Relaxed structures from a DFT study of an adlayer of ZrCp on Si-terminated ZrSi2(021) (axes c < a < b)

They can include metastable forms and reference structures, such as a clean host or a free molecule. Learned potentials proposed many of the starting structures, and made any amorphous part.

A slab (50 C, 50 H, 60 Si and 40 Zr atoms), relaxed in rev-vdW-DF2 with the first 50 atoms held:
200
Lattice="12.395 0 0 -1.3933 12.3164 0 0 0 30" pbc="T T F"
Si 7.082 2.377 6
Si 4.324 4.841 6
Si 1.566 7.304 6
Si 11.204 9.767 6
Si 8.446 12.23 6
Si 2.045 2.289 6.352
Si 11.682 4.753 6.352
Si 8.925 7.216 6.352
Si 6.167 9.679 6.352
Si 3.409 12.143 6.352
Zr 0.223 0.25 7.045
Zr 9.861 2.713 7.045
Zr 7.103 5.177 7.045
Zr 4.345 7.64 7.045
Zr 1.588 10.103 7.045
Zr 7.454 0.019 7.301
Zr 4.696 2.482 7.301
Zr 1.939 4.946 7.301
Zr -0.819 7.409 7.301
Zr 8.818 9.872 7.301
Si 2.875 0.443 7.994
Si 0.117 2.906 7.994
Si 9.754 5.369 7.994
Si 6.997 7.833 7.994
Si 4.239 10.296 7.994
Si 10.233 0.355 8.345
Si 7.476 2.818 8.345
Si 4.718 5.282 8.345
Si 1.96 7.745 8.345
Si -0.797 10.208 8.345
Si 5.992 1.158 9.291
Si 3.235 3.621 9.291
Si 0.477 6.085 9.291
Si 10.114 8.548 9.291
Si 7.357 11.011 9.291
Si 0.956 1.07 9.642
Si 10.593 3.533 9.642
Si 7.835 5.997 9.642
Si 5.078 8.46 9.642
Si 2.32 10.923 9.642
Zr 8.771 1.494 10.335
Zr 6.014 3.957 10.335
Zr 3.256 6.421 10.335
Zr 0.499 8.884 10.335
Zr 10.136 11.347 10.335
Zr 3.607 1.263 10.591
Zr 0.849 3.726 10.591
Zr 10.487 6.189 10.591
Zr 7.729 8.653 10.591
Zr 4.971 11.116 10.591
Si 11.437 1.688 11.246
Si 5.925 6.631 11.237
Si 8.682 4.151 11.253
Si 3.163 9.092 11.259
Si 0.401 11.557 11.265
Si 3.638 4.071 11.643
Si 6.38 1.6 11.655
Si 0.878 6.55 11.66
Si 10.511 8.988 11.666
Si 7.759 11.456 11.663
Si 2.162 2.425 12.577
Si -0.526 4.911 12.62
Si 9.06 7.338 12.62
Si 6.272 9.8 12.564
Si 3.527 12.296 12.632
Si 9.522 2.252 12.959
Si 6.702 4.777 12.965
Si 3.985 7.247 12.987
Si 1.185 9.693 12.957
Si 10.835 12.156 12.996
Zr 4.851 2.717 13.645
Zr 7.628 0.227 13.7
Zr 2.186 5.172 13.65
Zr -0.656 7.639 13.731
Zr 9.007 10.069 13.669
Zr -0.223 2.525 13.779
Zr 9.484 4.937 13.78
Zr 6.667 7.46 13.821
Zr 3.874 9.911 13.841
Zr 2.54 0.072 13.861
Si 7.58 2.944 14.279
Si 2.011 7.836 14.347
Si 10.368 0.486 14.484
Si 4.839 5.511 14.496
Si -0.611 10.413 14.49
Si 6.511 10.084 14.899
Si 2.306 2.675 14.961
Si -0.212 5.103 14.983
Si 5.043 0.211 15.083
Si 9.154 7.411 15.086
H 4.731 9.153 15.674
H 10.448 3.968 15.752
H 5.375 3.613 15.939
Zr 7.577 4.946 16.187
Zr 1.596 9.687 16.301
C 3.859 9.25 16.38
Zr 6.707 1.748 16.457
H 8.955 2.016 16.477
C 9.665 4.095 16.521
Zr 10.501 9.319 16.476
H 11.38 1.221 16.566
H 3.503 7.033 16.567
Zr 7.906 11.55 16.615
Zr 1.002 6.847 16.712
Zr 3.617 4.302 16.84
Zr 7.444 8.584 16.832
Zr 3.349 1.294 17.008
C 8.856 3.007 16.973
H 5.791 6.08 17.016
H 11.108 7.243 16.992
C 3.303 8.04 16.979
Zr 0.783 3.51 17.136
C 5.781 3.77 17.075
H 10.257 11.454 17.126
H 1.335 0.296 17.308
H 4.177 11.271 17.269
C 3.775 10.27 17.38
C 11.911 1.536 17.465
C 9.573 5.121 17.513
H 10.059 6.077 17.488
C 5.726 5.15 17.616
H -0.054 9.81 17.63
H 6.096 11.342 17.674
C 0.869 1.194 17.783
H 2.55 3.015 17.77
H -0.509 5.293 17.802
C 11.316 7.812 17.945
H 9.772 0.885 18.004
C 5.027 2.919 18.042
H 5.416 8.416 17.981
H 9.074 8.88 18.024
C 0.114 8.69 18.062
C 9.961 10.934 18.083
C 7.629 0.022 18.211
C 8.285 3.364 18.221
H 5.301 1.848 18.281
H 7.695 6.844 18.261
C 2.888 8.363 18.287
C 8.791 10.015 18.258
C 1.74 5.337 18.373
C 11.438 2.402 18.482
C 8.686 4.681 18.521
C 3.09 9.744 18.49
C 8.95 0.52 18.63
H 10.465 2.864 18.553
C 0.277 5.337 18.579
H 3.055 12.255 18.609
H 7.638 2.765 18.862
C 5.123 5.094 18.895
C 6.008 8.233 18.89
C 1.174 1.819 19.048
C 7.161 7.404 19.047
H 2.494 7.674 19.03
H 0.618 11.179 19.03
C 4.693 3.8 19.158
C 10.766 7.579 19.229
C 3.699 0.305 19.323
C 0.065 2.558 19.444
H 8.356 5.223 19.4
H 9.883 6.99 19.45
H 2.825 10.28 19.395
C 10.323 11.433 19.352
H 4.984 5.977 19.517
C 0.227 8.856 19.52
C 5.487 12.303 19.451
H 2.101 1.806 19.609
H 4.555 11.775 19.591
H -1.323 12.186 19.551
C 2.201 5.493 19.743
C 8.58 10.022 19.707
C 1.178 11.82 19.701
C -0.055 5.444 19.945
C 8.903 0.888 19.962
H 4.132 3.473 20.028
H 0.988 9.445 20.018
H 3.229 5.595 20.056
C -0.817 8.229 20.168
C 5.516 8.517 20.189
H 7.807 9.455 20.21
H 0.025 3.171 20.337
C 9.497 10.848 20.321
H 11.341 5.352 20.363
C 7.354 7.177 20.424
H 4.659 9.14 20.424
C 7.623 0.553 20.473
C 4.096 1.018 20.517
H 9.708 1.384 20.502
H 4.994 1.617 20.633
C 1.146 5.561 20.652
H 8.171 6.626 20.889
C 0.847 12.098 21.019
C 6.336 7.86 21.121
H 11.414 8.229 21.245
H 9.549 11.047 21.392
C 3.19 0.722 21.525
H 7.295 0.66 21.506
H -0.007 11.694 21.562
H 1.253 5.673 21.731
H 6.238 7.918 22.204
H 3.21 1.126 22.536

A slab (50 C, 50 H, 60 Si and 40 Zr atoms), relaxed in rev-vdW-DF2 with the first 50 atoms held:
200
Lattice="12.395 0 0 -1.3933 12.3164 0 0 0 30" pbc="T T F"
Si 7.082 2.377 6
Si 4.324 4.841 6
Si 1.566 7.304 6
Si 11.204 9.767 6
Si 8.446 12.23 6
Si 2.045 2.289 6.352
Si 11.682 4.753 6.352
Si 8.925 7.216 6.352
Si 6.167 9.679 6.352
Si 3.409 12.143 6.352
Zr 0.223 0.25 7.045
Zr 9.861 2.713 7.045
Zr 7.103 5.177 7.045
Zr 4.345 7.64 7.045
Zr 1.588 10.103 7.045
Zr 7.454 0.019 7.301
Zr 4.696 2.482 7.301
Zr 1.939 4.946 7.301
Zr -0.819 7.409 7.301
Zr 8.818 9.872 7.301
Si 2.875 0.443 7.994
Si 0.117 2.906 7.994
Si 9.754 5.369 7.994
Si 6.997 7.833 7.994
Si 4.239 10.296 7.994
Si 10.233 0.355 8.345
Si 7.476 2.818 8.345
Si 4.718 5.282 8.345
Si 1.96 7.745 8.345
Si -0.797 10.208 8.345
Si 5.992 1.158 9.291
Si 3.235 3.621 9.291
Si 0.477 6.085 9.291
Si 10.114 8.548 9.291
Si 7.357 11.011 9.291
Si 0.956 1.07 9.642
Si 10.593 3.533 9.642
Si 7.835 5.997 9.642
Si 5.078 8.46 9.642
Si 2.32 10.923 9.642
Zr 8.771 1.494 10.335
Zr 6.014 3.957 10.335
Zr 3.256 6.421 10.335
Zr 0.499 8.884 10.335
Zr 10.136 11.347 10.335
Zr 3.607 1.263 10.591
Zr 0.849 3.726 10.591
Zr 10.487 6.189 10.591
Zr 7.729 8.653 10.591
Zr 4.971 11.116 10.591
Si 11.44 1.684 11.232
Si 8.672 4.169 11.235
Si 5.892 6.639 11.259
Si 3.169 9.092 11.289
Si 0.417 11.539 11.262
Si 6.391 1.606 11.648
Si 10.514 8.986 11.633
Si 7.755 11.464 11.64
Si 3.635 4.068 11.676
Si 0.886 6.526 11.661
Si 2.217 2.415 12.632
Si 11.821 4.905 12.597
Si 9.02 7.393 12.598
Si 3.577 12.289 12.626
Si 6.31 9.883 12.674
Si 9.506 2.345 12.888
Si 10.928 12.139 12.92
Si 6.724 4.785 12.953
Si 3.928 7.236 12.974
Si 1.226 9.657 12.952
Zr -0.67 7.595 13.623
Zr 9.054 10.116 13.621
Zr 7.673 0.254 13.684
Zr -0.202 2.518 13.717
Zr 4.904 2.688 13.702
Zr 2.103 5.13 13.72
Zr 9.4 5.025 13.763
Zr 6.59 7.487 13.768
Zr 1.192 12.306 13.817
Zr 3.885 9.919 13.873
Si 10.308 0.427 14.277
Si 7.567 2.92 14.401
Si 4.764 5.313 14.422
Si 1.885 7.835 14.549
Si -0.588 10.222 14.59
Si 5.158 0.215 14.984
Si -0.491 4.964 14.988
Si 9.04 7.504 15.002
Si 2.25 2.456 15.073
Si 6.687 10.048 15.083
Zr 9.854 2.544 15.759
Zr 0.042 0.146 15.852
Zr 4.138 7.418 15.873
Zr 6.94 5.001 15.969
H 11.445 7.987 16.009
H 4.698 9.878 16.532
Zr 3.704 4.059 16.614
Zr 1.47 9.604 16.641
Zr 9.935 9.551 16.554
Zr 6.758 1.826 16.747
Zr 7.982 11.901 16.67
Zr 0.951 6.37 16.825
H 0.51 11.796 16.845
H 1.365 3.853 17.046
H 10.322 5.816 16.962
H 5.389 5.989 16.99
C 11.423 7.729 17.098
H 6.908 8.387 17.128
H 5.617 11.716 17.103
H -0.05 1.847 17.212
H 8.724 5.598 17.167
C 3.8 9.824 17.162
H 11.06 3.994 17.317
H 3.159 11.965 17.268
H 4.521 1.472 17.362
C 11.012 6.431 17.516
C 3.072 10.958 17.644
C 11.326 1.787 17.667
H 8.38 3.07 17.68
H 3.052 5.977 17.79
C 5.652 6.672 17.838
C -0.013 12.002 17.828
C 10.774 3.117 17.912
C 6.386 7.897 17.945
C 7.6 3.804 18.044
C 8.177 5.159 18.018
H 8.904 8.05 18.008
C 0.081 8.176 18
C 3.423 8.719 17.995
C 1.574 4.242 18.067
H 3.944 7.764 18.145
H 8.649 1.399 18.24
H 2.46 1.59 18.24
C 5.897 11.88 18.167
C 4.881 1.898 18.328
H 5.18 4.099 18.256
H 0.232 9.245 18.316
H 7.54 10.285 18.258
C 2.374 5.379 18.456
C 1.924 0.731 18.626
C 8.585 10.211 18.626
H 11.125 10.211 18.558
C 7.963 0.704 18.745
C 4.555 3.288 18.697
C 9.169 8.873 18.693
C 11.628 6.161 18.756
C 2.34 10.565 18.789
C -0.585 11.037 18.755
C 11.198 1.094 18.923
C 2.541 9.199 18.989
H 11.553 0.093 19.106
C 5.19 6.335 19.146
C 0.099 7.218 19.064
H 4.859 10.188 19.191
H 0.48 2.778 19.335
C 10.361 3.174 19.254
C 1.078 3.676 19.263
C 8.183 5.689 19.297
C 6.354 8.271 19.293
C 5.408 11.112 19.258
H 11.494 5.274 19.363
H 4.614 5.476 19.412
H 1.742 11.212 19.417
C 4.76 1.146 19.521
C 7.273 3.611 19.46
H 4.83 0.073 19.593
H 8.506 6.681 19.582
H 9.893 4.026 19.737
H 6.833 9.13 19.744
H 2.131 8.604 19.798
C 10.631 1.94 19.865
H 6.854 2.701 19.867
C 2.321 5.479 19.87
C 1.653 0.462 19.964
H 0.662 7.308 19.985
C 5.605 7.323 20.023
C 9.698 8.664 19.973
C 8.781 10.742 19.962
C -0.414 11.536 20.049
C 7.866 0.588 20.149
C 4.433 3.304 20.109
C 7.604 4.735 20.177
H 10.216 7.771 20.313
H 8.426 11.708 20.293
C 1.529 4.436 20.351
H 2.829 6.242 20.457
C 5.776 11.73 20.452
C 4.537 2 20.6
H 4.407 4.19 20.737
H 1.908 1.107 20.802
C 9.434 9.812 20.753
H 8.284 1.29 20.864
H 10.415 1.682 20.901
H -0.797 11.078 20.956
H 5.414 7.352 21.096
H 7.416 4.893 21.239
H 1.301 4.237 21.398
H 5.545 11.36 21.451
H 4.472 1.701 21.645
H 9.731 9.955 21.791

A slab (60 Si and 30 Zr atoms), relaxed in rev-vdW-DF2 with the first 50 atoms held:
90
Lattice="12.395 0 0 -1.3933 12.3164 0 0 0 30" pbc="T T F"
Si 7.082 2.377 6
Si 4.324 4.841 6
Si 1.566 7.304 6
Si 11.204 9.767 6
Si 8.446 12.23 6
Si 2.045 2.289 6.352
Si 11.682 4.753 6.352
Si 8.925 7.216 6.352
Si 6.167 9.679 6.352
Si 3.409 12.143 6.352
Zr 0.223 0.25 7.045
Zr 9.861 2.713 7.045
Zr 7.103 5.177 7.045
Zr 4.345 7.64 7.045
Zr 1.588 10.103 7.045
Zr 7.454 0.019 7.301
Zr 4.696 2.482 7.301
Zr 1.939 4.946 7.301
Zr -0.819 7.409 7.301
Zr 8.818 9.872 7.301
Si 2.875 0.443 7.994
Si 0.117 2.906 7.994
Si 9.754 5.369 7.994
Si 6.997 7.833 7.994
Si 4.239 10.296 7.994
Si 10.233 0.355 8.345
Si 7.476 2.818 8.345
Si 4.718 5.282 8.345
Si 1.96 7.745 8.345
Si -0.797 10.208 8.345
Si 5.992 1.158 9.291
Si 3.235 3.621 9.291
Si 0.477 6.085 9.291
Si 10.114 8.548 9.291
Si 7.357 11.011 9.291
Si 0.956 1.07 9.642
Si 10.593 3.533 9.642
Si 7.835 5.997 9.642
Si 5.078 8.46 9.642
Si 2.32 10.923 9.642
Zr 8.771 1.494 10.335
Zr 6.014 3.957 10.335
Zr 3.256 6.421 10.335
Zr 0.499 8.884 10.335
Zr 10.136 11.347 10.335
Zr 3.607 1.263 10.591
Zr 0.849 3.726 10.591
Zr 10.487 6.189 10.591
Zr 7.729 8.653 10.591
Zr 4.971 11.116 10.591
Si 11.431 1.696 11.27
Si 8.673 4.16 11.269
Si 5.916 6.623 11.269
Si 3.158 9.086 11.27
Si 0.4 11.549 11.27
Si 6.408 1.623 11.663
Si 3.65 4.087 11.663
Si 0.893 6.55 11.663
Si 10.531 9.014 11.663
Si 7.773 11.477 11.663
Si 2.188 2.448 12.598
Si 11.825 4.911 12.597
Si 9.066 7.375 12.597
Si 6.309 9.839 12.597
Si 3.551 12.302 12.598
Si 9.48 2.288 13.013
Si 6.723 4.752 13.013
Si 3.965 7.215 13.012
Si 1.207 9.677 13.013
Si 10.844 12.14 13.012
Zr 7.636 0.222 13.652
Zr 4.878 2.685 13.651
Zr 2.12 5.149 13.652
Zr -0.638 7.612 13.652
Zr 9 10.075 13.652
Zr 2.529 0.056 13.87
Zr -0.228 2.519 13.87
Zr 9.41 4.984 13.871
Zr 6.652 7.447 13.87
Zr 3.893 9.911 13.87
Si 10.39 0.53 14.525
Si 7.633 2.994 14.524
Si 4.873 5.458 14.523
Si 2.117 7.921 14.526
Si -0.641 10.384 14.524
Si 5.104 0.165 14.934
Si 2.348 2.627 14.934
Si -0.409 5.09 14.934
Si 9.227 7.554 14.933
Si 6.468 10.018 14.935
